Relaxed crystal structures

VIrB (Pnma), relaxed in r2SCAN:
{"group": "Pnma", "cell": {"a": 5.824, "b": 3.452, "c": 6.707}, "sites": [["V", "4c", 0.0214, 0.25, 0.6739], ["Ir", "4c", 0.1615, 0.25, 0.0621], ["B", "4c", 0.7737, 0.25, 0.1296]]}

MoIrBe (Pnma), relaxed in r2SCAN:
{"group": "Pnma", "cell": {"a": 6.697, "b": 2.968, "c": 7.597}, "sites": [["Mo", "4c", 0.0204, 0.25, 0.6415], ["Ir", "4c", 0.154, 0.25, 0.0896], ["Be", "4c", 0.7924, 0.25, 0.1353]]}

Os2Ir3Be4 (I4/mmm), relaxed in r2SCAN:
{"group": "I4/mmm", "cell": {"a": 2.795, "c": 25.801}, "sites": [["Ir", "2a", 0, 0, 0], ["Ir", "4e", 0, 0, 0.1089], ["Os", "4e", 0, 0, 0.2173], ["Be", "4e", 0.5, 0.5, 0.0536], ["Be", "4e", 0.5, 0.5, 0.1574]]}

MnIr2B3 (P-62m), relaxed in r2SCAN:
{"group": "P-62m", "cell": {"a": 4.978, "c": 2.758}, "sites": [["Mn", "1a", 0, 0, 0], ["Ir", "2c", "1/3", "2/3", 0], ["B", "3g", 0.312, 0, 0.5]]}

Re2Os4Ir3Be6 (I4/mmm), relaxed in r2SCAN:
{"group": "I4/mmm", "cell": {"a": 2.8, "c": 44.419}, "sites": [["Ir", "2a", 0, 0, 0], ["Be", "4e", 0.5, 0.5, 0.029], ["Re", "4e", 0, 0, 0.0649], ["Os", "4e", 0.5, 0.5, 0.1033], ["Be", "4e", 0, 0, 0.137], ["Ir", "4e", 0.5, 0.5, 0.1669], ["Be", "4e", 0, 0, 0.1961], ["Os", "4e", 0.5, 0.5, 0.231]]}

Os3Ir2Be3B (Amm2), relaxed in r2SCAN:
{"group": "Amm2", "cell": {"a": 2.802, "b": 2.83, "c": 25.237}, "sites": [["Os", "2a", 0, 0, 0], ["Be", "2b", 0.5, 0, 0.5592], ["Ir", "2a", 0, 0, 0.1094], ["Be", "2b", 0.5, 0, 0.6651], ["Ir", "2a", 0, 0, 0.2202], ["Be", "2b", 0.5, 0, 0.7716], ["Os", "2a", 0, 0, 0.329], ["B", "2a", 0, 0, 0.8892], ["Os", "2b", 0.5, 0, 0.4265]]}

VIrB (P-62m), no spin, relaxed in r2SCAN:
{"group": "P-62m", "cell": {"a": 8.502, "c": 3.156}, "sites": [["V", "3f", 0.4058, 0, 0], ["V", "3f", 0.8217, 0, 0], ["Ir", "6k", 0.4631, 0.282, 0.5], ["B", "1b", 0, 0, 0.5], ["B", "3g", 0.2103, 0, 0.5], ["B", "2c", "1/3", "2/3", 0]]}

Cr2Ir3B4 (Cmmm), relaxed in r2SCAN:
{"group": "Cmmm", "cell": {"a": 2.802, "b": 20.133, "c": 3.285}, "sites": [["Ir", "2a", 0, 0, 0], ["Ir", "4j", 0, 0.1142, 0.5], ["B", "4i", 0, 0.4188, 0], ["Cr", "4i", 0, 0.3023, 0], ["B", "4j", 0, 0.2245, 0.5]]}

Mo2Ir3B4 (Cmmm), no spin, relaxed in r2SCAN:
{"group": "Cmmm", "cell": {"a": 2.836, "b": 20.78, "c": 3.378}, "sites": [["Ir", "2a", 0, 0, 0], ["Ir", "4j", 0, 0.107, 0.5], ["B", "4i", 0, 0.4219, 0], ["Mo", "4i", 0, 0.3065, 0], ["B", "4j", 0, 0.2257, 0.5]]}

Cr2CoIr2B4 (Cmmm), relaxed in r2SCAN:
{"group": "Cmmm", "cell": {"a": 2.771, "b": 19.614, "c": 3.253}, "sites": [["Co", "2a", 0, 0, 0], ["Ir", "4j", 0, 0.1077, 0.5], ["B", "4i", 0, 0.4251, 0], ["Cr", "4i", 0, 0.3053, 0], ["B", "4j", 0, 0.2242, 0.5]]}
